Relaxed crystal structures

MnO (P63mc), relaxed in PBE:
{"group": "P6_3mc", "cell": {"a": 3.275, "c": 5.491}, "sites": [["Mn", "2b", "1/3", "2/3", 0], ["O", "2b", "1/3", "2/3", 0.3666]]}

Mn2FeO4 (Imma), relaxed in PBE:
{"group": "Imma", "cell": {"a": 5.923, "b": 6.05, "c": 8.439}, "sites": [["Mn", "4e", 0, 0.25, 0.866], ["Mn", "4b", 0, 0, 0.5], ["Fe", "4c", 0.25, 0.25, 0.25], ["O", "8h", 0, 0.4873, 0.2696], ["O", "8i", 0.2736, 0.25, 0.0059]]}

LiMn2O4 (R3m), relaxed in PBE:
{"group": "R3m", "cell": {"a": 5.773, "c": 14.487}, "sites": [["Li", "3a", 0, 0, 0], ["Li", "3a", 0, 0, 0.6178], ["Mn", "3a", 0, 0, 0.3836], ["Mn", "9b", 0.4979, 0.5021, 0.503], ["O", "3a", 0, 0, 0.2417], ["O", "3a", 0, 0, 0.765], ["O", "9b", 0.8198, 0.1802, 0.4303], ["O", "9b", 0.1806, 0.8194, 0.5716]]}

Mg3Mn5O12 (P1), relaxed in PBE:
{"group": "P1", "cell": {"a": 10.861, "b": 5.433, "c": 5.434, "alpha": 54.51, "beta": 54.57, "gamma": 54.54}, "sites": [["Mn", "1a", 0.181, 0.362, 0.362], ["Mg", "1a", 0.6819, 0.3618, 0.3619], ["Mg", "1a", 0.324, 0.6412, 0.6405], ["Mg", "1a", 0.8204, 0.6433, 0.6452], ["Mn", "1a", 0.0807, 0.1605, 0.1596], ["Mn", "1a", 0.5807, 0.1589, 0.1609], ["Mn", "1a", 0.4229, 0.8454, 0.8445], ["Mn", "1a", 0.9231, 0.8439, 0.8456], ["O", "1a", 0.2817, 0.9538, 0.2228], ["O", "1a", 0.7819, 0.9548, 0.2205], ["O", "1a", 0.1126, 0.5627, 0.953], ["O", "1a", 0.6102, 0.5626, 0.9575], ["O", "1a", 0.4792, 0.2193, 0.563], ["O", "1a", 0.978, 0.2234, 0.5612], ["O", "1a", 0.221, 0.0566, 0.7775], ["O", "1a", 0.7222, 0.0485, 0.7826], ["O", "1a", 0.3893, 0.4397, 0.0555], ["O", "1a", 0.8918, 0.4422, 0.0495], ["O", "1a", 0.0284, 0.779, 0.4387], ["O", "1a", 0.5247, 0.7798, 0.4455]]}

Cd3Mn5O12 (P1), relaxed in PBE:
{"group": "P1", "cell": {"a": 11.514, "b": 5.755, "c": 5.747, "alpha": 52.87, "beta": 52.92, "gamma": 52.81}, "sites": [["Mn", "1a", 0.184, 0.368, 0.368], ["Cd", "1a", 0.6818, 0.3678, 0.365], ["Cd", "1a", 0.3096, 0.6376, 0.6387], ["Cd", "1a", 0.8196, 0.6253, 0.6319], ["Mn", "1a", 0.0838, 0.1581, 0.1643], ["Mn", "1a", 0.5751, 0.1631, 0.1623], ["Mn", "1a", 0.4153, 0.8465, 0.839], ["Mn", "1a", 0.9209, 0.8323, 0.8445], ["O", "1a", 0.2829, 0.9784, 0.1856], ["O", "1a", 0.7757, 0.9655, 0.1919], ["O", "1a", 0.0899, 0.5614, 0.9954], ["O", "1a", 0.5926, 0.5611, 0.9579], ["O", "1a", 0.4803, 0.1927, 0.5601], ["O", "1a", 0.9903, 0.1766, 0.5683], ["O", "1a", 0.2176, 0.0751, 0.7838], ["O", "1a", 0.7209, 0.032, 0.8086], ["O", "1a", 0.387, 0.4459, 0.0639], ["O", "1a", 0.9059, 0.4336, 0.0466], ["O", "1a", 0.0379, 0.782, 0.4378], ["O", "1a", 0.5141, 0.8078, 0.4437]]}

Zn3Mn5O12 (P1), relaxed in PBE:
{"group": "P1", "cell": {"a": 10.919, "b": 5.47, "c": 5.467, "alpha": 54.28, "beta": 54.41, "gamma": 54.37}, "sites": [["Mn", "1a", 0.181, 0.362, 0.362], ["Zn", "1a", 0.6874, 0.3674, 0.3661], ["Zn", "1a", 0.3236, 0.6259, 0.6261], ["Zn", "1a", 0.814, 0.6365, 0.637], ["Mn", "1a", 0.0823, 0.1593, 0.1572], ["Mn", "1a", 0.5811, 0.1582, 0.1603], ["Mn", "1a", 0.421, 0.8405, 0.8429], ["Mn", "1a", 0.9246, 0.8418, 0.839], ["O", "1a", 0.2833, 0.955, 0.2169], ["O", "1a", 0.7837, 0.9506, 0.2136], ["O", "1a", 0.1123, 0.5636, 0.9522], ["O", "1a", 0.6081, 0.561, 0.9561], ["O", "1a", 0.4807, 0.2093, 0.5634], ["O", "1a", 0.9791, 0.2205, 0.5599], ["O", "1a", 0.2206, 0.0624, 0.7771], ["O", "1a", 0.7226, 0.0474, 0.7831], ["O", "1a", 0.3896, 0.437, 0.0603], ["O", "1a", 0.895, 0.4394, 0.0463], ["O", "1a", 0.0328, 0.78, 0.435], ["O", "1a", 0.5246, 0.7801, 0.4428]]}

Mg3Mn5O12 (P1), relaxed in PBE:
{"group": "P1", "cell": {"a": 4.974, "b": 8.635, "c": 5.43, "alpha": 121.85, "beta": 90.03, "gamma": 90}, "sites": [["Mn", "1a", 0, 0.36, 0.08], ["Mg", "1a", 0.501, 0.8586, 0.0805], ["Mg", "1a", 0.0004, 0.6404, 0.9214], ["Mg", "1a", 0.5017, 0.137, 0.9214], ["Mn", "1a", 0.0001, 0.1563, 0.4732], ["Mn", "1a", 0.5017, 0.657, 0.4764], ["Mn", "1a", 0.001, 0.8397, 0.5255], ["Mn", "1a", 0.5005, 0.3421, 0.5295], ["O", "1a", 0.3061, 0.2549, 0.733], ["O", "1a", 0.8317, 0.3887, 0.7323], ["O", "1a", 0.8699, 0.0855, 0.7337], ["O", "1a", 0.8042, 0.7563, 0.734], ["O", "1a", 0.3302, 0.8876, 0.7343], ["O", "1a", 0.3682, 0.585, 0.7348], ["O", "1a", 0.6972, 0.7424, 0.2684], ["O", "1a", 0.1713, 0.6052, 0.2663], ["O", "1a", 0.1341, 0.9128, 0.2692], ["O", "1a", 0.1939, 0.2447, 0.2671], ["O", "1a", 0.6691, 0.1092, 0.269], ["O", "1a", 0.6399, 0.4137, 0.2689]]}
